Relaxed structures: I4/mmm BaO2(110) on I-42d CuInSe2(101)

6 cells of BaO2(110) on 3 of CuInSe2(101), with [1-10] along [1-3-1]; the film is strained by +3.2% and −0.4% in the plane and −0.5% along its normal. The learned potential PET-MAD placed the film on the substrate, for up to three pairs of terminations. DFT then relaxed up to 6 Å on each side of the interface, with the rest of the substrate held and the rest of the film rigid, and the same atoms of each slab alone.

The interface (42 Ba, 30 Cu, 30 In, 84 O and 60 Se atoms), relaxed in r2SCAN+rVV10:
246
Lattice="8.6791 6.4874 0 -8.6791 6.4874 0 0 0 57.6" pbc="T T F"
Se 1.609 2.059 7.035
Se -1.284 8.546 7.035
Se 4.502 8.546 7.035
Cu 0.001 0.68 7.809
Cu -2.892 7.167 7.809
Cu 2.894 7.167 7.809
Cu 0.295 3.376 8.403
Cu -2.598 9.863 8.403
Cu 3.188 9.863 8.403
Se -4.482 5.729 8.582
Se 1.304 5.729 8.582
Se 7.09 5.729 8.582
In -5.903 7.874 9.227
In -0.117 7.874 9.227
In 5.669 7.874 9.227
Se -1.355 3.284 10.041
Se -4.248 9.772 10.041
Se 1.538 9.772 10.041
In -2.915 5.309 10.631
In 2.871 5.309 10.631
In -0.022 11.796 10.631
Se -7.224 7.289 11.433
Se -1.438 7.289 11.433
Se 4.348 7.289 11.433
Cu 0 2.654 11.925
Cu -2.893 9.141 11.925
Cu 2.893 9.141 11.925
Se -4.514 4.598 12.572
Se 1.272 4.598 12.572
Se -1.621 11.085 12.572
Cu -5.786 6.542 13.22
Cu 0 6.542 13.22
Cu 5.786 6.542 13.22
Se -1.446 1.922 13.71
Se -4.34 8.409 13.71
Se 1.446 8.409 13.71
In -2.893 3.944 14.514
In 2.893 3.944 14.514
In 0 10.431 14.514
Se -7.058 5.888 15.162
Se -1.272 5.888 15.162
Se 4.514 5.888 15.162
In 0 1.345 15.809
In -2.893 7.833 15.809
In 2.893 7.833 15.809
Se -4.34 3.368 16.613
Se 1.446 3.368 16.613
Se -1.446 9.855 16.613
Cu -5.786 5.234 17.104
Cu 0 5.234 17.104
Cu 5.786 5.234 17.104
Se -4.514 7.178 17.751
Se 1.272 7.178 17.751
Se 7.058 7.178 17.751
Cu -2.893 2.635 18.398
Cu 2.893 2.635 18.398
Cu 0 9.123 18.398
Se -1.447 4.502 18.889
Se 4.34 4.502 18.889
Se 1.446 10.989 18.889
In 0 0.037 19.693
In -2.893 6.524 19.693
In 2.893 6.524 19.693
Se 1.621 1.981 20.34
Se -1.272 8.469 20.34
Se 4.514 8.469 20.34
In 0 3.926 20.988
In -2.893 10.413 20.988
In 2.893 10.413 20.988
Se -4.34 5.948 21.791
Se 1.447 5.948 21.791
Se 7.233 5.948 21.791
Cu -5.786 7.814 22.282
Cu 0 7.814 22.282
Cu 5.786 7.814 22.282
Se -1.621 3.271 22.93
Se 4.165 3.271 22.93
Se 1.272 9.759 22.93
Cu -2.893 5.216 23.577
Cu 2.893 5.216 23.577
Cu 0 11.703 23.577
Se -7.233 7.082 24.068
Se -1.446 7.082 24.068
Se 4.339 7.082 24.068
In 0 2.617 24.872
In -2.893 9.104 24.872
In 2.893 9.104 24.872
Se -4.165 4.561 25.519
Se 1.621 4.561 25.519
Se -1.272 11.049 25.519
In -5.786 6.506 26.167
In 0 6.506 26.167
In 5.786 6.506 26.167
Se -1.411 2.001 26.99
Se -4.378 8.534 26.959
Se 1.42 8.544 26.967
Cu -2.87 3.871 27.457
Cu 2.843 3.904 27.508
Cu 0.009 10.448 27.538
Se -1.621 5.843 28.079
Se 4.113 5.893 28.058
Se -7.334 5.876 28.164
Cu -3.07 7.642 28.778
Cu 2.744 7.752 28.843
Cu -0.091 1.265 28.912
Se -1.704 9.647 29.051
Se 4.268 9.63 29.16
Se 1.417 3.132 29.3
In 5.695 5.232 30.029
In 0.064 5.277 30.01
In -5.601 5.313 30.108
In 0.424 9.353 30.378
In -2.278 2.666 30.51
Se 7.501 6.905 30.893
Se -4.06 7.21 30.908
Se 1.616 7.152 30.879
In 2.943 2.655 31.408
Se -1.525 4.604 31.922
Se 4.062 4.871 31.923
Se 1.504 10.987 31.953
O 1.958 2.39 33.251
O 2.8 2.563 34.463
Ba 0.819 4.559 34.559
Ba -7.751 6.717 34.579
Ba -3.278 7.688 34.583
Ba 1.001 8.842 34.629
O -1.68 1.331 34.67
Ba -3.45 3.476 34.669
O -5.109 5.716 34.669
Ba 5.491 5.809 34.658
O 2.703 6.607 34.749
O -0.783 6.764 34.654
O 3.569 7.812 34.659
O -1.706 9.91 34.669
O -0.751 11.048 34.712
O -0.769 2.476 34.815
O -5.976 4.522 34.813
O -1.69 5.604 34.822
O 4.841 5.002 37.205
O -7.257 7.33 37.238
O -2.977 8.415 37.221
Ba -1.21 1.861 37.301
O -3.819 2.872 37.284
Ba 3.097 2.909 37.279
O 0.526 3.944 37.279
O -2.949 4.076 37.284
Ba -5.555 5.119 37.296
O 1.435 5.114 37.256
O -8.166 6.158 37.277
Ba -1.186 6.182 37.317
O 5.726 6.191 37.31
O -3.84 7.212 37.26
Ba 3.126 7.238 37.274
O 0.511 8.272 37.278
O 1.402 9.457 37.267
Ba -1.205 10.472 37.264
O -0.772 2.445 39.947
O 3.568 3.526 39.947
O -5.111 5.689 39.947
O -0.772 6.77 39.947
O 3.568 7.851 39.947
O -0.772 11.095 39.947
O -1.653 1.252 39.953
O 2.687 2.333 39.953
Ba -3.382 3.471 39.95
O -5.992 4.496 39.953
Ba 0.957 4.552 39.95
O -1.653 5.577 39.953
Ba 5.297 5.634 39.95
Ba -7.722 6.715 39.95
O 2.687 6.658 39.953
Ba -3.382 7.796 39.95
Ba 0.957 8.877 39.95
O -1.653 9.902 39.953
Ba -1.212 1.849 42.617
O -3.823 2.874 42.62
Ba 3.127 2.93 42.617
O 0.517 3.955 42.62
O -2.941 4.067 42.614
O 4.856 5.036 42.62
Ba -5.552 5.093 42.617
O 1.398 5.148 42.614
O -8.162 6.118 42.62
Ba -1.212 6.174 42.617
O 5.738 6.23 42.614
O -3.823 7.199 42.62
O -7.281 7.311 42.614
Ba 3.127 7.255 42.617
O 0.517 8.28 42.62
O -2.941 8.392 42.614
O 1.398 9.473 42.614
Ba -1.212 10.499 42.617
O -1.653 1.252 45.287
O 2.687 2.333 45.287
O -0.772 2.445 45.282
Ba -3.382 3.471 45.284
O 3.568 3.526 45.282
O -5.992 4.496 45.287
Ba 0.957 4.552 45.284
O -1.653 5.577 45.287
Ba 5.297 5.634 45.284
O -5.111 5.689 45.282
Ba -7.722 6.715 45.284
O 2.687 6.658 45.287
O -0.772 6.77 45.282
Ba -3.382 7.796 45.284
O 3.568 7.851 45.282
Ba 0.957 8.877 45.284
O -1.653 9.902 45.287
O -0.772 11.095 45.282
Ba -1.212 1.845 47.952
O -3.831 2.877 47.983
Ba 3.127 2.926 47.952
O 0.508 3.958 47.983
O -2.935 4.066 47.98
O 4.848 5.039 47.983
Ba -5.552 5.089 47.952
O 1.405 5.147 47.98
O -8.171 6.121 47.983
Ba -1.212 6.17 47.952
O 5.744 6.228 47.98
O -3.831 7.202 47.983
O -7.274 7.309 47.98
Ba 3.127 7.251 47.952
O 0.508 8.283 47.983
O -2.935 8.39 47.98
O 1.405 9.472 47.98
Ba -1.212 10.495 47.952
O -1.668 1.258 50.559
O 2.671 2.339 50.559
O -0.76 2.434 50.558
Ba -3.382 3.467 50.573
O 3.579 3.515 50.558
O -6.008 4.502 50.559
Ba 0.958 4.548 50.573
O -1.668 5.583 50.559
Ba 5.297 5.63 50.573
O -5.1 5.678 50.558
Ba -7.721 6.711 50.573
O 2.671 6.664 50.559
O -0.76 6.759 50.558
Ba -3.382 7.792 50.573
O 3.579 7.841 50.558
Ba 0.958 8.873 50.573
O -1.668 9.908 50.559
O -0.76 11.084 50.558

The strained slab of I4/mmm BaO2(110) alone (42 Ba and 84 O atoms), relaxed in r2SCAN+rVV10:
126
Lattice="8.6791 6.4874 0 -8.6791 6.4874 0 0 0 30.24" pbc="T T F"
O -1.669 1.26 7.176
O 2.672 2.341 7.176
O -0.759 2.439 7.177
Ba -3.38 3.47 7.177
O 3.58 3.521 7.177
O -6.008 4.504 7.176
Ba 0.96 4.552 7.177
O -1.669 5.586 7.176
Ba 5.299 5.633 7.177
O -5.099 5.683 7.177
Ba -7.72 6.714 7.177
O 2.671 6.667 7.176
O -0.758 6.763 7.176
Ba -3.38 7.795 7.177
O 3.581 7.845 7.177
Ba 0.959 8.876 7.177
O -1.668 9.91 7.176
O -0.759 11.089 7.177
Ba -1.211 1.846 9.78
O -3.825 2.876 9.772
Ba 3.129 2.928 9.78
O 0.515 3.957 9.772
O -2.935 4.064 9.772
O 4.855 5.038 9.772
Ba -5.55 5.091 9.78
O 1.404 5.145 9.772
O -8.164 6.119 9.772
Ba -1.21 6.172 9.78
O 5.743 6.227 9.772
O -3.825 7.201 9.773
O -7.276 7.308 9.772
Ba 3.129 7.253 9.78
O 0.515 8.282 9.773
O -2.936 8.389 9.771
O 1.404 9.47 9.771
Ba -1.21 10.497 9.78
O -1.646 1.251 12.457
O 2.693 2.332 12.457
O -0.765 2.444 12.452
Ba -3.376 3.47 12.454
O 3.575 3.525 12.452
O -5.986 4.494 12.457
Ba 0.964 4.551 12.454
O -1.646 5.576 12.457
Ba 5.304 5.632 12.454
O -5.104 5.688 12.452
Ba -7.715 6.714 12.454
O 2.693 6.657 12.457
O -0.765 6.769 12.452
Ba -3.375 7.795 12.454
O 3.575 7.85 12.452
Ba 0.964 8.876 12.454
O -1.646 9.9 12.457
O -0.765 11.094 12.452
Ba -1.206 1.848 15.121
O -3.816 2.873 15.124
Ba 3.134 2.929 15.121
O 0.524 3.954 15.124
O -2.935 4.066 15.119
O 4.863 5.035 15.124
Ba -5.545 5.092 15.121
O 1.405 5.147 15.119
O -8.155 6.116 15.124
Ba -1.206 6.173 15.121
O 5.744 6.228 15.119
O -3.816 7.198 15.124
O -7.274 7.309 15.119
Ba 3.134 7.254 15.121
O 0.524 8.279 15.124
O -2.935 8.391 15.119
O 1.405 9.472 15.119
Ba -1.206 10.498 15.121
O -1.646 1.251 17.791
O 2.693 2.332 17.791
O -0.765 2.444 17.786
Ba -3.376 3.47 17.789
O 3.575 3.525 17.786
O -5.986 4.494 17.791
Ba 0.964 4.551 17.789
O -1.646 5.576 17.791
Ba 5.304 5.632 17.789
O -5.104 5.688 17.786
Ba -7.715 6.714 17.789
O 2.693 6.657 17.791
O -0.765 6.769 17.786
Ba -3.375 7.795 17.789
O 3.575 7.85 17.786
Ba 0.964 8.876 17.789
O -1.646 9.9 17.791
O -0.765 11.094 17.786
Ba -1.206 1.844 20.456
O -3.824 2.876 20.487
Ba 3.134 2.925 20.456
O 0.515 3.957 20.487
O -2.928 4.064 20.484
O 4.855 5.038 20.487
Ba -5.545 5.088 20.456
O 1.411 5.145 20.484
O -8.164 6.119 20.487
Ba -1.206 6.169 20.456
O 5.751 6.227 20.484
O -3.824 7.201 20.487
Ba 3.134 7.25 20.456
O -7.268 7.308 20.484
O 0.515 8.282 20.487
O -2.928 8.389 20.484
O 1.411 9.47 20.484
Ba -1.206 10.494 20.456
O -1.661 1.257 23.063
O 2.678 2.338 23.063
O -0.753 2.433 23.062
Ba -3.375 3.466 23.077
O 3.586 3.514 23.062
O -6.001 4.5 23.063
Ba 0.965 4.547 23.077
O -1.661 5.582 23.063
Ba 5.304 5.628 23.077
O -5.093 5.677 23.062
Ba -7.715 6.71 23.077
O 2.678 6.663 23.063
O -0.754 6.758 23.062
Ba -3.375 7.791 23.077
O 3.586 7.839 23.062
Ba 0.965 8.872 23.077
O -1.661 9.907 23.063
O -0.754 11.083 23.062

The interface (42 Ba, 30 Cu, 30 In, 84 O and 60 Se atoms), relaxed in r2SCAN+rVV10:
246
Lattice="8.6791 6.4874 0 -8.6791 6.4874 0 0 0 57.6" pbc="T T F"
Se -4.401 5.8 7.073
Se 1.385 5.8 7.073
Se 7.171 5.8 7.073
Se -1.185 3.359 8.241
Se -4.078 9.846 8.241
Se 1.708 9.846 8.241
In -5.349 7.661 8.449
In 0.437 7.661 8.449
In 6.223 7.661 8.449
In -2.87 5.156 9.016
In 2.916 5.156 9.016
In 0.023 11.643 9.016
Se -7.359 7.267 9.977
Se -1.573 7.267 9.977
Se 4.214 7.267 9.977
Cu -0.144 2.715 10.298
Cu -3.037 9.202 10.298
Cu 2.749 9.202 10.298
Se -4.494 4.567 11.011
Se 1.292 4.567 11.011
Se -1.601 11.055 11.011
Cu -5.768 6.517 11.64
Cu 0.018 6.517 11.64
Cu 5.804 6.517 11.64
Se -1.458 1.921 12.168
Se -4.351 8.408 12.168
Se 1.434 8.408 12.168
In -2.893 3.944 12.962
In 2.893 3.944 12.962
In 0 10.431 12.962
Se -7.058 5.888 13.61
Se -1.272 5.888 13.61
Se 4.514 5.888 13.61
In 0 1.345 14.257
In -2.893 7.833 14.257
In 2.893 7.833 14.257
Se -4.34 3.368 15.061
Se 1.446 3.368 15.061
Se -1.446 9.855 15.061
Cu -5.786 5.234 15.552
Cu 0 5.234 15.552
Cu 5.786 5.234 15.552
Se -4.514 7.178 16.199
Se 1.272 7.178 16.199
Se 7.058 7.178 16.199
Cu -2.893 2.635 16.846
Cu 2.893 2.635 16.846
Cu 0 9.123 16.846
Se -1.447 4.502 17.337
Se 4.34 4.502 17.337
Se 1.446 10.989 17.337
In 0 0.037 18.141
In -2.893 6.524 18.141
In 2.893 6.524 18.141
Se 1.621 1.981 18.788
Se -1.272 8.469 18.788
Se 4.514 8.469 18.788
In 0 3.926 19.436
In -2.893 10.413 19.436
In 2.893 10.413 19.436
Se -4.34 5.948 20.239
Se 1.447 5.948 20.239
Se 7.233 5.948 20.239
Cu -5.786 7.814 20.73
Cu 0 7.814 20.73
Cu 5.786 7.814 20.73
Se -1.621 3.271 21.378
Se 4.165 3.271 21.378
Se 1.272 9.759 21.378
Cu -2.893 5.216 22.025
Cu 2.893 5.216 22.025
Cu 0 11.703 22.025
Se -7.233 7.082 22.516
Se -1.446 7.082 22.516
Se 4.339 7.082 22.516
In 0 2.617 23.32
In -2.893 9.104 23.32
In 2.893 9.104 23.32
Se -4.165 4.561 23.967
Se 1.621 4.561 23.967
Se -1.272 11.049 23.967
In -5.786 6.506 24.614
In 0 6.506 24.614
In 5.786 6.506 24.614
Se -1.446 2.041 25.418
Se -4.339 8.528 25.418
Se 1.447 8.528 25.418
Cu -2.893 3.907 25.909
Cu 2.893 3.907 25.909
Cu 0 10.395 25.909
Se -7.407 5.852 26.557
Se -1.621 5.852 26.557
Se 4.165 5.851 26.557
Cu 0.031 1.33 27.19
Cu -2.881 7.797 27.174
Cu 2.871 7.777 27.206
Se 4.284 9.677 27.642
Se 1.492 3.179 27.704
Se -1.449 9.656 27.667
In -5.84 5.167 28.532
In -0.003 5.171 28.482
In 5.795 5.172 28.49
Se -4.19 7.126 29.071
Se 1.564 7.15 29.125
Se 7.316 7.219 29.074
In -3.09 2.582 29.803
In 2.945 2.632 29.831
In -0.116 9.061 29.837
Cu 0.327 0.443 30.631
Se -1.505 4.564 30.579
Cu -2.513 6.765 30.624
Se 1.283 11.172 30.602
Se 4.431 4.669 30.684
Cu 3.278 6.741 30.666
Cu 0.103 3.056 31.152
Se 4.201 8.524 31.849
Se 1.757 1.745 31.94
Se -1.451 8.365 31.877
Cu 2.328 9.939 32.247
Cu -2.638 10.412 32.197
O -2.305 10.918 34.014
O 1.985 9.78 34.121
Ba 4.65 6.547 34.511
Ba 0.307 12.033 34.522
O -1.408 1.076 34.648
Ba -3.919 4.37 34.593
O 2.058 5.494 34.636
Ba 0.326 7.531 34.575
Ba -4.111 8.626 34.617
O -2.261 2.28 34.737
Ba 0.304 3.322 34.653
O 2.974 4.328 34.69
O -1.409 5.409 34.668
O -5.763 6.447 34.67
O -2.314 6.58 34.727
O -6.647 7.626 34.846
O 2.854 8.746 34.759
O -1.5 9.907 34.757
O -4.471 4.933 37.235
Ba 2.505 4.905 37.244
O 5.122 5.925 37.191
O 4.222 7.107 37.201
O -0.119 8.231 37.2
O 0.779 11.304 37.189
O -0.126 12.48 37.223
Ba -1.841 1.644 37.254
O 0.766 2.69 37.273
O -3.573 3.754 37.27
O -0.113 3.888 37.289
Ba -1.845 5.985 37.275
Ba -6.18 7.027 37.303
O 0.753 7.03 37.271
O -3.572 8.088 37.267
Ba 2.489 9.234 37.303
O -4.442 9.29 37.25
Ba -1.85 10.304 37.31
O -1.407 1.061 39.942
O -2.288 2.254 39.937
Ba 0.323 3.28 39.939
O 2.933 4.304 39.942
Ba -4.017 4.361 39.939
O -1.407 5.386 39.942
O 2.052 5.497 39.937
O -5.746 6.467 39.942
Ba 4.662 6.523 39.939
O -2.288 6.579 39.937
Ba 0.323 7.605 39.939
O -6.627 7.66 39.937
O 2.933 8.629 39.942
Ba -4.017 8.686 39.939
O -1.406 9.711 39.942
O 2.052 9.822 39.937
O -2.288 10.904 39.937
Ba 0.323 11.93 39.939
Ba -1.847 1.658 42.606
O 0.763 2.683 42.609
O -3.576 3.764 42.609
O -0.118 3.876 42.604
Ba 2.493 4.902 42.606
O -4.457 4.957 42.604
O 5.103 5.926 42.609
Ba -1.847 5.983 42.606
O 0.763 7.007 42.609
Ba -6.186 7.064 42.606
O 4.222 7.119 42.604
O -3.576 8.089 42.609
O -0.118 8.201 42.604
Ba 2.493 9.226 42.606
O -4.457 9.282 42.604
Ba -1.847 10.308 42.606
O 0.763 11.332 42.609
O -0.118 12.525 42.604
O -1.407 1.061 45.276
O -2.288 2.254 45.271
Ba 0.323 3.28 45.274
O 2.933 4.304 45.276
Ba -4.017 4.361 45.274
O -1.407 5.386 45.276
O 2.052 5.497 45.271
O -5.746 6.467 45.276
Ba 4.662 6.523 45.274
O -2.288 6.579 45.271
Ba 0.323 7.605 45.274
O -6.627 7.66 45.271
O 2.933 8.629 45.276
Ba -4.017 8.686 45.274
O -1.406 9.711 45.276
O 2.052 9.822 45.271
O -2.288 10.904 45.271
Ba 0.323 11.93 45.274
Ba -1.847 1.654 47.941
Ba 2.492 4.897 47.941
Ba -1.847 5.979 47.941
Ba -6.186 7.06 47.941
Ba 2.492 9.222 47.941
Ba -1.847 10.304 47.941
O 0.772 2.686 47.973
O -3.568 3.767 47.973
O -0.125 3.874 47.969
O -4.464 4.955 47.969
O 5.111 5.929 47.973
O 0.772 7.01 47.973
O 4.215 7.118 47.969
O -3.568 8.092 47.973
O -0.125 8.199 47.969
O -4.464 9.28 47.969
O 0.772 11.335 47.973
O -0.125 12.524 47.969
O -1.391 1.067 50.548
O -2.299 2.243 50.547
O 2.948 4.31 50.548
O -1.391 5.392 50.548
O 2.04 5.487 50.547
O -5.731 6.473 50.548
O -2.299 6.568 50.547
O -6.639 7.649 50.547
O 2.948 8.635 50.548
O -1.391 9.716 50.548
O 2.04 9.812 50.547
O -2.299 10.893 50.547
Ba 0.322 3.276 50.562
Ba -4.017 4.357 50.562
Ba 4.662 6.519 50.562
Ba 0.322 7.601 50.562
Ba -4.017 8.682 50.562
Ba 0.322 11.926 50.562
